Relaxed structures from a DFT study of the etch step (*Si)2(*SiF)SiF + CF2(g) → (*Si)2SiF-CF2-*SiF (CF2 inserting into the Si-Si dimer bond) on Si(100)-(2×1), with one F on each dimer atom

They can include metastable forms, forms that only their symmetry keeps from distorting, and reference structures, such as a clean host or a free molecule. Many lattices were held, and may come from another functional. Learned potentials proposed many of the starting structures, and made any amorphous part.

A slab (1 C, 10 F, 16 H and 56 Si atoms), relaxed in r2SCAN+rVV10 with the first 32 atoms held:
83
Lattice="10.8715 0 0 0 10.8715 0 0 0 25" pbc="T T F"
H 0.806 0.806 6.004
H 6.24 0.804 6
H 1.912 1.912 6.004
H 7.35 1.914 6
H 3.523 3.523 6.004
H 8.957 3.522 6
H 4.63 4.63 6.004
H 10.068 4.632 6
H 0.804 6.24 6
H 6.241 6.241 6.004
H 1.914 7.35 6
H 7.348 7.348 6.004
H 3.522 8.957 6
H 8.959 8.959 6.004
H 4.632 10.068 6
H 10.066 10.066 6.004
Si 0 0 6.927
Si 5.436 0 6.927
Si 2.718 2.718 6.927
Si 8.154 2.718 6.927
Si 0 5.436 6.927
Si 5.436 5.436 6.927
Si 2.718 8.154 6.927
Si 8.154 8.154 6.927
Si 4.077 1.359 8.286
Si 9.513 1.359 8.286
Si 1.359 4.077 8.286
Si 6.795 4.077 8.286
Si 4.077 6.795 8.286
Si 9.513 6.795 8.286
Si 1.359 9.513 8.286
Si 6.795 9.513 8.286
Si 8.132 0.02 9.641
Si 5.454 2.698 9.642
Si 10.853 2.738 9.642
Si 8.176 5.416 9.641
Si 2.698 5.455 9.642
Si 0.02 8.131 9.641
Si 5.415 8.176 9.641
Si 2.738 10.853 9.642
Si 1.361 1.361 10.929
Si 4.076 4.075 10.929
Si 6.797 6.797 10.924
Si 9.51 9.51 10.923
Si 6.793 1.36 11.068
Si 9.514 4.076 11.069
Si 1.36 6.792 11.069
Si 4.075 9.514 11.069
Si 5.438 5.438 12.246
Si 10.869 10.869 12.244
Si 2.718 2.718 12.261
Si 8.154 8.154 12.253
Si 5.43 0.005 12.464
Si 8.153 2.718 12.458
Si 0.005 5.43 12.464
Si 2.718 8.153 12.459
Si 9.572 1.3 13.715
Si 4.017 1.42 13.738
Si 1.42 4.015 13.74
Si 6.736 4.136 13.716
Si 4.136 6.736 13.717
Si 9.458 6.849 13.722
Si 6.849 9.458 13.722
Si 1.299 9.571 13.714
Si 2.211 0.494 14.934
Si 0.496 2.209 14.936
Si 4.941 3.226 14.937
Si 3.225 4.94 14.936
Si 7.65 5.939 14.92
Si 5.938 7.65 14.92
Si 10.369 8.658 14.92
Si 8.658 10.37 14.919
F 2.62 0.002 16.408
F 0.01 2.612 16.414
F 5.422 2.825 16.417
F 2.823 5.416 16.417
F 8.034 5.551 16.43
F 5.548 8.036 16.429
F 10.757 8.275 16.429
F 8.273 10.76 16.428
C 2.705 2.692 17.56
F 1.99 1.94 18.338
F 3.417 3.431 18.352

A slab (1 C, 10 F, 16 H and 56 Si atoms), relaxed in r2SCAN+rVV10 with the first 32 atoms held:
83
Lattice="10.8715 0 0 0 10.8715 0 0 0 25" pbc="T T F"
H 0.806 0.806 6.004
H 6.24 0.804 6
H 1.912 1.912 6.004
H 7.35 1.914 6
H 3.523 3.523 6.004
H 8.957 3.522 6
H 4.63 4.63 6.004
H 10.068 4.632 6
H 0.804 6.24 6
H 6.241 6.241 6.004
H 1.914 7.35 6
H 7.348 7.348 6.004
H 3.522 8.957 6
H 8.959 8.959 6.004
H 4.632 10.068 6
H 10.066 10.066 6.004
Si 0 0 6.927
Si 5.436 0 6.927
Si 2.718 2.718 6.927
Si 8.154 2.718 6.927
Si 0 5.436 6.927
Si 5.436 5.436 6.927
Si 2.718 8.154 6.927
Si 8.154 8.154 6.927
Si 4.077 1.359 8.286
Si 9.513 1.359 8.286
Si 1.359 4.077 8.286
Si 6.795 4.077 8.286
Si 4.077 6.795 8.286
Si 9.513 6.795 8.286
Si 1.359 9.513 8.286
Si 6.795 9.513 8.286
Si 8.13 0.021 9.641
Si 5.453 2.698 9.642
Si 10.855 2.738 9.643
Si 8.177 5.416 9.641
Si 2.698 5.453 9.642
Si 0.02 8.131 9.641
Si 5.415 8.177 9.641
Si 2.737 10.855 9.642
Si 1.363 1.363 10.934
Si 4.072 4.072 10.934
Si 6.797 6.797 10.921
Si 9.509 9.51 10.921
Si 6.79 1.36 11.068
Si 9.517 4.077 11.068
Si 1.359 6.79 11.067
Si 4.077 9.518 11.067
Si 5.438 5.439 12.241
Si 10.867 10.869 12.242
Si 2.718 2.717 12.277
Si 8.153 8.153 12.251
Si 2.718 8.154 12.449
Si 5.429 0.007 12.468
Si 8.154 2.718 12.452
Si 0.006 5.43 12.467
Si 9.569 1.299 13.711
Si 6.738 4.137 13.709
Si 4.136 6.739 13.708
Si 9.457 6.849 13.722
Si 6.849 9.457 13.721
Si 1.298 9.567 13.707
Si 4.019 1.416 13.759
Si 1.416 4.019 13.756
Si 2.199 0.489 14.935
Si 0.491 2.201 14.937
Si 4.944 3.236 14.936
Si 3.234 4.946 14.934
Si 7.648 5.938 14.917
Si 5.937 7.649 14.917
Si 10.37 8.658 14.917
Si 8.658 10.369 14.918
F 2.549 0.008 16.428
F 0.019 2.558 16.431
F 5.421 2.886 16.431
F 2.879 5.42 16.429
F 8.032 5.545 16.425
F 5.543 8.034 16.425
F 10.763 8.271 16.425
F 8.273 10.761 16.426
C 2.736 2.7 17.534
F 3.447 1.948 18.313
F 2.023 3.443 18.321

A slab (1 C, 10 F, 16 H and 56 Si atoms), relaxed in r2SCAN+rVV10 with the first 32 atoms held:
83
Lattice="10.8715 0 0 0 10.8715 0 0 0 25" pbc="T T F"
H 0.806 0.806 6.004
H 6.24 0.804 6
H 1.912 1.912 6.004
H 7.35 1.914 6
H 3.523 3.523 6.004
H 8.957 3.522 6
H 4.63 4.63 6.004
H 10.068 4.632 6
H 0.804 6.24 6
H 6.241 6.241 6.004
H 1.914 7.35 6
H 7.348 7.348 6.004
H 3.522 8.957 6
H 8.959 8.959 6.004
H 4.632 10.068 6
H 10.066 10.066 6.004
Si 0 0 6.927
Si 5.436 0 6.927
Si 2.718 2.718 6.927
Si 8.154 2.718 6.927
Si 0 5.436 6.927
Si 5.436 5.436 6.927
Si 2.718 8.154 6.927
Si 8.154 8.154 6.927
Si 4.077 1.359 8.286
Si 9.513 1.359 8.286
Si 1.359 4.077 8.286
Si 6.795 4.077 8.286
Si 4.077 6.795 8.286
Si 9.513 6.795 8.286
Si 1.359 9.513 8.286
Si 6.795 9.513 8.286
Si 8.132 0.02 9.641
Si 5.455 2.698 9.642
Si 10.853 2.738 9.642
Si 8.176 5.416 9.641
Si 2.698 5.455 9.641
Si 0.02 8.132 9.641
Si 5.416 8.176 9.641
Si 2.738 10.853 9.642
Si 1.361 1.361 10.928
Si 4.075 4.075 10.928
Si 6.797 6.797 10.923
Si 9.51 9.511 10.924
Si 6.793 1.36 11.069
Si 9.515 4.076 11.069
Si 1.36 6.793 11.068
Si 4.077 9.515 11.069
Si 5.438 5.438 12.244
Si 10.87 10.869 12.245
Si 2.718 2.718 12.261
Si 8.154 8.153 12.254
Si 5.431 0.006 12.464
Si 8.154 2.718 12.458
Si 0.006 5.431 12.464
Si 2.719 8.153 12.457
Si 9.572 1.3 13.716
Si 4.016 1.42 13.739
Si 1.421 4.016 13.74
Si 6.735 4.136 13.715
Si 4.137 6.735 13.714
Si 9.458 6.849 13.723
Si 6.849 9.458 13.723
Si 1.301 9.571 13.715
Si 2.211 0.495 14.935
Si 0.496 2.21 14.936
Si 4.941 3.225 14.936
Si 3.226 4.942 14.936
Si 7.649 5.938 14.92
Si 5.938 7.649 14.92
Si 10.37 8.658 14.92
Si 8.658 10.369 14.92
F 2.614 0.018 16.415
F 0.018 2.612 16.416
F 5.426 2.82 16.414
F 2.819 5.429 16.412
F 8.034 5.546 16.428
F 5.549 8.032 16.43
F 10.761 8.272 16.428
F 8.274 10.759 16.429
C 2.73 2.734 17.572
F 2.004 2 18.356
F 3.456 3.467 18.357

A slab (1 C, 10 F, 16 H and 56 Si atoms), relaxed in r2SCAN+rVV10 with the first 32 atoms held:
83
Lattice="10.8715 0 0 0 10.8715 0 0 0 25" pbc="T T F"
H 0.806 0.806 6.004
H 6.24 0.804 6
H 1.912 1.912 6.004
H 7.35 1.914 6
H 3.523 3.523 6.004
H 8.957 3.522 6
H 4.63 4.63 6.004
H 10.068 4.632 6
H 0.804 6.24 6
H 6.241 6.241 6.004
H 1.914 7.35 6
H 7.348 7.348 6.004
H 3.522 8.957 6
H 8.959 8.959 6.004
H 4.632 10.068 6
H 10.066 10.066 6.004
Si 0 0 6.927
Si 5.436 0 6.927
Si 2.718 2.718 6.927
Si 8.154 2.718 6.927
Si 0 5.436 6.927
Si 5.436 5.436 6.927
Si 2.718 8.154 6.927
Si 8.154 8.154 6.927
Si 4.077 1.359 8.286
Si 9.513 1.359 8.286
Si 1.359 4.077 8.286
Si 6.795 4.077 8.286
Si 4.077 6.795 8.286
Si 9.513 6.795 8.286
Si 1.359 9.513 8.286
Si 6.795 9.513 8.286
Si 8.135 0.018 9.643
Si 5.458 2.696 9.641
Si 10.86 2.734 9.641
Si 8.166 5.42 9.641
Si 2.695 5.458 9.641
Si 0.018 8.135 9.643
Si 5.42 8.166 9.641
Si 2.735 10.859 9.641
Si 1.367 1.366 10.947
Si 4.077 4.077 10.921
Si 6.789 6.788 10.947
Si 9.512 9.512 10.935
Si 9.513 4.076 11.046
Si 4.078 9.513 11.046
Si 6.797 1.358 11.069
Si 1.358 6.797 11.069
Si 0.002 0.001 12.264
Si 2.736 2.735 12.271
Si 5.419 5.419 12.27
Si 8.153 8.152 12.266
Si 8.173 2.72 12.444
Si 10.855 5.434 12.444
Si 2.721 8.172 12.444
Si 5.435 10.854 12.444
Si 9.569 1.304 13.733
Si 4.016 1.385 13.709
Si 1.386 4.015 13.71
Si 6.769 4.138 13.707
Si 4.139 6.769 13.708
Si 9.457 6.849 13.734
Si 6.85 9.457 13.735
Si 1.304 9.568 13.733
Si 2.213 0.499 14.944
Si 0.5 2.212 14.944
Si 7.654 5.939 14.944
Si 5.94 7.653 14.945
Si 10.37 8.656 14.934
Si 8.657 10.37 14.935
Si 5.274 2.881 14.998
Si 2.884 5.271 14.999
C 4.081 4.078 15.946
F 6.087 2.067 16.111
F 2.072 6.083 16.114
F 2.614 0.107 16.443
F 0.108 2.614 16.443
F 8.045 5.535 16.442
F 5.537 8.043 16.444
F 10.738 8.289 16.447
F 8.293 10.74 16.449
F 3.298 3.294 16.789
F 4.872 4.866 16.781
